Relaxed crystal structures

Ca5Al2P6 (Pbam), relaxed in r2SCAN:
{"group": "Pbam", "cell": {"a": 11.111, "b": 12.765, "c": 4.026}, "sites": [["Ca", "4g", 0.3218, 0.0101, 0], ["Ca", "4g", 0.0891, 0.2536, 0], ["Ca", "2a", 0, 0, 0], ["Al", "4h", 0.3294, 0.2115, 0.5], ["P", "4h", 0.1594, 0.1008, 0.5], ["P", "4h", 0.0139, 0.4121, 0.5], ["P", "4g", 0.3408, 0.3134, 0]]}

CaAlSiH (P3m1), relaxed in r2SCAN:
{"group": "P3m1", "cell": {"a": 4.126, "c": 4.731}, "sites": [["Ca", "1a", 0, 0, 0], ["Al", "1c", "2/3", "1/3", 0.5424], ["Si", "1b", "1/3", "2/3", 0.4331], ["H", "1c", "2/3", "1/3", 0.9087]]}

Ca3Al2Si3S12 (Ia-3d), relaxed in r2SCAN:
{"group": "Ia-3d", "cell": {"a": 14.792}, "sites": [["Ca", "24c", 0.125, 0, 0.25], ["Al", "16a", 0, 0, 0], ["Si", "24d", 0.375, 0, 0.25], ["S", "96h", 0.9664, 0.0542, 0.1511]]}

CaAl2SiS6 (P4/ncc), relaxed in r2SCAN:
{"group": "P4/ncc", "origin": 2, "cell": {"a": 7.36, "c": 17.304}, "sites": [["Ca", "4c", 0.25, 0.25, 0.1636], ["Al", "8e", 0.75, 0.25, 0.1664], ["Si", "4b", 0.75, 0.25, 0], ["S", "8f", 0.9165, 0.0835, 0.25], ["S", "16g", 0.9219, 0.3948, 0.0789]]}

CaAl2SiS6 (Cmce), relaxed in r2SCAN:
{"group": "Cmce", "cell": {"a": 10.287, "b": 17.381, "c": 10.235}, "sites": [["Ca", "8e", 0.25, 0.088, 0.25], ["Al", "8f", 0, 0.0829, -0.0256], ["Al", "8f", 0, 0.4156, 0.0104], ["Si", "8f", 0, 0.2495, -0.0193], ["S", "8d", 0.1678, 0, 0], ["S", "8f", 0, 0.1684, 0.1437], ["S", "8f", 0, 0.1729, 0.8215], ["S", "16g", 0.1603, 0.3286, 0.9913], ["S", "8f", 0, 0.5062, 0.168]]}

CaAl2SiS6 (Cmce), relaxed in PBEsol:
{"group": "Cmce", "cell": {"a": 10.096, "b": 17.315, "c": 10.026}, "sites": [["Ca", "8e", 0.25, 0.0884, 0.25], ["Al", "8f", 0, 0.0824, -0.0289], ["Al", "8f", 0, 0.4155, 0.0122], ["Si", "8f", 0, 0.2495, -0.02], ["S", "8d", 0.1725, 0, 0], ["S", "8f", 0, 0.1676, 0.1461], ["S", "8f", 0, 0.1733, 0.8155], ["S", "16g", 0.1644, 0.3285, 0.9926], ["S", "8f", 0, 0.5071, 0.1726]]}

CaAlBS4 (Ama2), relaxed in r2SCAN:
{"group": "Ama2", "cell": {"a": 10.015, "b": 9.968, "c": 5.586}, "sites": [["Ca", "4a", 0, 0, 0], ["Al", "4b", 0.25, 0.2609, -0.0145], ["B", "4b", 0.25, 0.2397, 0.4884], ["S", "8c", 0.0941, 0.2415, 0.6994], ["S", "4b", 0.25, 0.0933, 0.2599], ["S", "4b", 0.25, 0.404, 0.2919]]}

CaAl2SiS6 (P1), relaxed in r2SCAN:
{"group": "P1", "cell": {"a": 6.187, "b": 6.353, "c": 6.12, "alpha": 100.79, "beta": 98.46, "gamma": 97.56}, "sites": [["Ca", "1a", 0.73, 0.685, 0.59], ["Si", "1a", 0.2544, 0.0185, 0.7745], ["Al", "1a", 0.8126, 0.1685, 0.0585], ["Al", "1a", 0.0989, 0.735, 0.1931], ["S", "1a", 0.2108, 0.705, 0.856], ["S", "1a", 0.9395, 0.1241, 0.7225], ["S", "1a", 0.7661, 0.8347, 0.1325], ["S", "1a", 0.4816, 0.2767, -0.0101], ["S", "1a", 0.0179, 0.4346, 0.3267], ["S", "1a", 0.3742, -0.0466, 0.4617]]}

CaAl2SiS6 (Cccm), relaxed in r2SCAN:
{"group": "Cccm", "cell": {"a": 17.397, "b": 10.339, "c": 10.273}, "sites": [["Ca", "8g", 0.1669, 0, 0.25], ["Al", "8l", 0.1661, 0.2664, 0], ["Al", "8l", 0.8344, 0.2558, 0], ["Si", "8l", 0.0003, 0.245, 0], ["S", "8l", 0.085, 0.0906, 0], ["S", "8l", 0.0728, 0.409, 0], ["S", "16m", 0.9211, 0.2401, 0.1608], ["S", "8k", 0.25, 0.25, 0.1676], ["S", "8l", 0.7533, 0.0832, 0]]}
